Relaxed crystal structures

Hg3MnTe4 (P-43m), relaxed in r2SCAN:
{"group": "P-43m", "cell": {"a": 6.508}, "sites": [["Hg", "3c", 0, 0.5, 0.5], ["Mn", "1a", 0, 0, 0], ["Te", "4e", 0.2432, 0.2432, 0.2432]]}

K2MnTe2 (Ibam), relaxed in r2SCAN:
{"group": "Ibam", "cell": {"a": 7.483, "b": 14.216, "c": 6.852}, "sites": [["K", "8j", 0.1755, 0.357, 0], ["Mn", "4a", 0, 0, 0.25], ["Te", "8j", 0.1995, 0.108, 0]]}

KMnTe2 (I-4m2), relaxed in r2SCAN:
{"group": "I-4m2", "cell": {"a": 4.272, "c": 14.745}, "sites": [["K", "2a", 0, 0, 0], ["Mn", "2c", 0, 0.5, 0.25], ["Te", "4e", 0, 0, 0.3578]]}

Bi2MnTe4 (R-3m), relaxed in r2SCAN:
{"group": "R-3m", "cell": {"a": 4.337, "c": 42.743}, "sites": [["Mn", "3a", 0, 0, 0], ["Bi", "6c", 0, 0, 0.42], ["Te", "6c", 0, 0, 0.1271], ["Te", "6c", 0, 0, 0.2969]]}

Ca4Mn2As2Te3 (P-3m1), relaxed in r2SCAN:
{"group": "P-3m1", "cell": {"a": 4.369, "c": 18.196}, "sites": [["Te", "1a", 0, 0, 0], ["Ca", "2d", "1/3", "2/3", 0.1037], ["Te", "2d", "2/3", "1/3", 0.2074], ["Ca", "2c", 0, 0, 0.3113], ["As", "2d", "1/3", "2/3", 0.4086], ["Mn", "2d", "2/3", "1/3", 0.4528]]}

Mn2Zn4As2Te3 (I-4m2), relaxed in r2SCAN:
{"group": "I-4m2", "cell": {"a": 4.233, "c": 30.293}, "sites": [["Mn", "2a", 0, 0, 0], ["Mn", "2b", 0, 0, 0.5], ["As", "4f", 0, 0.5, 0.0478], ["Zn", "4e", 0, 0, 0.0957], ["Te", "4f", 0.5, 0, 0.1469], ["Zn", "4e", 0.5, 0.5, 0.1984], ["Te", "2c", 0, 0.5, 0.25]]}

Mn2Be4As2Te3 (I-4m2), relaxed in r2SCAN:
{"group": "I-4m2", "cell": {"a": 3.999, "c": 28.153}, "sites": [["Mn", "2a", 0, 0, 0], ["Mn", "2b", 0, 0, 0.5], ["As", "4f", 0, 0.5, 0.0552], ["Be", "4e", 0, 0, 0.0997], ["Te", "4f", 0.5, 0, 0.1495], ["Be", "4e", 0.5, 0.5, 0.1998], ["Te", "2c", 0, 0.5, 0.25]]}

Mg4Mn2As2Te3 (I-4m2), relaxed in r2SCAN:
{"group": "I-4m2", "cell": {"a": 4.341, "c": 32.747}, "sites": [["Mn", "2a", 0, 0, 0], ["Mn", "2b", 0, 0, 0.5], ["As", "4f", 0, 0.5, 0.043], ["Mg", "4e", 0, 0, 0.0932], ["Te", "4f", 0.5, 0, 0.1452], ["Mg", "4e", 0.5, 0.5, 0.1976], ["Te", "2c", 0, 0.5, 0.25]]}

MnGaAsTe (P-4m2), relaxed in r2SCAN:
{"group": "P-4m2", "cell": {"a": 4.089, "c": 12.485}, "sites": [["Mn", "1a", 0, 0, 0], ["Mn", "1b", 0.5, 0.5, 0], ["As", "2g", 0, 0.5, 0.1216], ["Ga", "2e", 0, 0, 0.2521], ["Te", "2g", 0.5, 0, 0.3754]]}
